Relaxed structures: P-4m2 AlGaAs2(112) [zincblende (110)] on P63/mmc MoSe2(0001)

2 cells of AlGaAs2(112) on 10 of MoSe2(0001), with [1-10] along [1-100]; the film is strained by +3.4% and +1.5% in the plane and −1.0% along its normal. The learned potential PET-MAD placed the film on the substrate, for up to three pairs of terminations. DFT then relaxed up to 6 Å on each side of the interface, with the rest of the substrate held and the rest of the film rigid, and the same atoms of each slab alone.

The strained slab of P-4m2 AlGaAs2(112) [zincblende (110)] alone (22 Al, 44 As and 22 Ga atoms), relaxed in r2SCAN+rVV10:
88
Lattice="0 5.733 0 -16.5498 0 0 0 0 33.6" pbc="T T F"
As -14.17 3.332 6.706
As -10.037 3.307 6.697
As -5.895 3.332 6.706
As -1.763 3.308 6.697
Al -16.247 4.465 7.364
Ga -12.095 4.471 7.356
Al -7.972 4.465 7.364
Ga -3.821 4.471 7.357
Al -14.172 2.028 8.792
Ga -10.031 2.029 8.81
Al -5.897 2.029 8.792
Ga -1.756 2.029 8.811
As -16.238 0.627 8.876
As -12.102 0.627 8.887
As -7.963 0.627 8.876
As -3.827 0.627 8.887
As -14.163 3.447 10.837
As -5.888 3.447 10.837
As -10.032 3.461 10.847
As -1.757 3.461 10.847
Ga -16.23 4.868 10.874
Al -12.101 4.868 10.869
Ga -7.956 4.869 10.874
Al -3.826 4.868 10.869
As -16.235 0.614 12.84
As -12.087 0.6 12.835
As -7.96 0.614 12.84
As -3.812 0.6 12.835
Ga -14.156 2.013 12.841
Al -10.026 2.012 12.834
Ga -5.881 2.013 12.841
Al -1.751 2.012 12.834
As -14.174 3.481 14.821
As -10.026 3.467 14.816
As -5.899 3.481 14.821
As -1.751 3.467 14.816
Al -16.24 4.879 14.815
Ga -12.095 4.879 14.822
Al -7.965 4.879 14.815
Ga -3.82 4.879 14.822
As -16.24 0.6 16.798
As -12.113 0.614 16.802
As -7.965 0.6 16.798
As -3.838 0.614 16.802
Al -14.179 2.012 16.796
Ga -10.034 2.013 16.803
Al -5.904 2.012 16.796
Ga -1.759 2.013 16.803
As -14.179 3.467 18.779
As -10.052 3.481 18.783
As -5.904 3.467 18.779
As -1.777 3.481 18.783
Ga -16.248 4.879 18.785
Al -12.118 4.879 18.777
Ga -7.973 4.879 18.785
Al -3.843 4.879 18.777
As -16.265 0.614 20.765
As -12.117 0.6 20.76
As -7.99 0.614 20.765
As -3.843 0.6 20.76
Ga -14.187 2.013 20.766
Al -10.057 2.012 20.759
Ga -5.912 2.013 20.766
Al -1.782 2.012 20.759
As -10.043 3.455 22.742
As -1.768 3.455 22.742
Al -16.251 4.872 22.723
Ga -12.12 4.861 22.734
Al -7.976 4.872 22.723
Ga -3.845 4.861 22.734
As -14.193 3.445 22.765
As -5.918 3.445 22.765
As -16.25 0.622 24.707
As -12.118 0.627 24.726
As -7.975 0.622 24.707
As -3.844 0.627 24.726
Al -14.181 2.024 24.809
Ga -10.047 2.027 24.785
Al -5.906 2.024 24.809
Ga -1.772 2.027 24.785
Ga -16.264 4.472 26.246
Ga -7.989 4.472 26.246
Al -12.11 4.476 26.255
Al -3.835 4.476 26.255
As -14.188 3.331 26.893
As -10.046 3.303 26.904
As -5.913 3.331 26.893
As -1.771 3.303 26.904
